Relaxed point defects in Ca3LaAu4 (Im-3m)

Each is one defect in a periodic cell, named by the atoms that it adds and removes. Nearby atoms may have rearranged, and its site needn't be the most stable one. Unless it was free, the lattice is the bulk crystal's, which may come from another functional.

One Ca vacancy (Au24Ca17La6), relaxed in r2SCAN:
47
Lattice="-7.2982 0 7.2982 3.6491 -10.9473 3.6491 14.5965 -21.8947 14.5965" pbc="T T T"
Ca 0 -3.507 3.649
Ca 3.65 -7.298 3.869
Au 1.676 -9.283 5.322
Au 1.676 -5.313 5.322
Au 5.448 -12.683 5.497
Au -1.782 -5.571 5.495
Ca 3.649 -10.676 7.298
La 0.325 -7.298 7.309
Ca -3.649 -3.703 7.298
Au 5.474 -12.772 9.123
Au 1.851 -12.683 9.1
Au -1.785 -9.049 9.102
Au -1.785 -5.547 9.102
Au 1.699 -9.288 9.27
La 10.622 -18.246 10.937
Ca 7.298 -14.868 10.947
Ca 3.591 -14.587 10.928
Ca 0 -11.029 10.947
Au -1.699 -9.288 12.624
Au 12.746 -23.809 12.795
Au 12.73 -19.973 12.75
Au 1.825 -12.772 12.772
Au 9.271 -20.231 12.923
Au 5.348 -16.256 12.92
Ca 7.297 -18.246 14.377
La -0.026 -14.596 14.526
Ca 10.947 -22.037 14.596
Ca 3.649 -18.246 14.596
Ca 3.649 -14.515 14.596
La 7.324 -21.895 14.667
Au 1.95 -16.256 16.273
Au 16.379 -27.465 16.4
Au 9.149 -23.809 16.398
Au 12.772 -23.719 16.421
Au 5.434 -19.997 16.442
Au 9.165 -19.973 16.443
Au 5.434 -16.494 16.442
Au 12.92 -27.208 16.572
Ca 14.596 -29.193 18.246
Ca 10.889 -21.904 18.226
Ca 7.298 -21.841 18.246
La 10.973 -25.543 18.316
Ca 3.707 -21.904 18.265
Au 9.123 -23.719 20.07
La 7.273 -21.895 21.824
Ca 10.947 -29.193 21.895
Ca 7.356 -25.535 21.914

One La vacancy (Au24Ca18La5), relaxed in r2SCAN:
47
Lattice="-7.2982 0 7.2982 3.6491 -10.9473 3.6491 14.5965 -21.8947 14.5965" pbc="T T T"
Au 1.825 -5.474 1.825
Ca 3.649 -7.626 3.649
Ca -3.649 0 3.649
Ca 0.013 -3.646 3.691
Au 1.852 -5.551 5.446
Au -1.825 -5.474 5.474
Au 5.6 -12.886 5.6
Au 1.715 -9.021 5.583
Au 5.6 -9.009 5.6
Ca 3.653 -10.947 7.048
La 7.298 -14.726 7.298
Ca 7.298 -10.947 7.298
La 0 -7.248 7.298
Ca -3.607 -3.646 7.312
Au -1.715 -9.021 9.013
Au 9.123 -16.421 9.123
Au 1.808 -12.723 9.106
Au 5.499 -12.72 9.097
Au 1.808 -9.171 9.106
Au -1.852 -5.551 9.151
La 10.947 -18.116 10.947
Ca 3.649 -14.554 10.947
Ca 7.256 -14.594 10.934
La 3.649 -10.947 10.947
Ca 7.312 -18.248 10.989
Ca -0.251 -10.947 10.951
Au 12.645 -23.833 12.645
Au 12.645 -19.956 12.645
Au 9.148 -20.122 12.746
Au 5.474 -16.421 12.772
Au 1.799 -12.72 12.797
Ca 14.596 -25.216 14.596
Ca 11.198 -21.895 14.593
Ca 7.298 -18.288 14.596
Ca 3.691 -18.248 14.61
Ca 3.636 -14.594 14.555
Au 12.8 -27.291 16.393
Au 9.139 -23.671 16.437
Au 5.448 -20.122 16.447
Au 9.139 -20.119 16.437
Au 12.662 -23.821 16.531
Ca 14.555 -29.196 18.232
La 10.947 -25.594 18.246
Ca 7.294 -21.895 18.496
Au 9.232 -23.821 19.96
Au 9.095 -27.291 20.098
Ca 10.934 -29.196 21.853
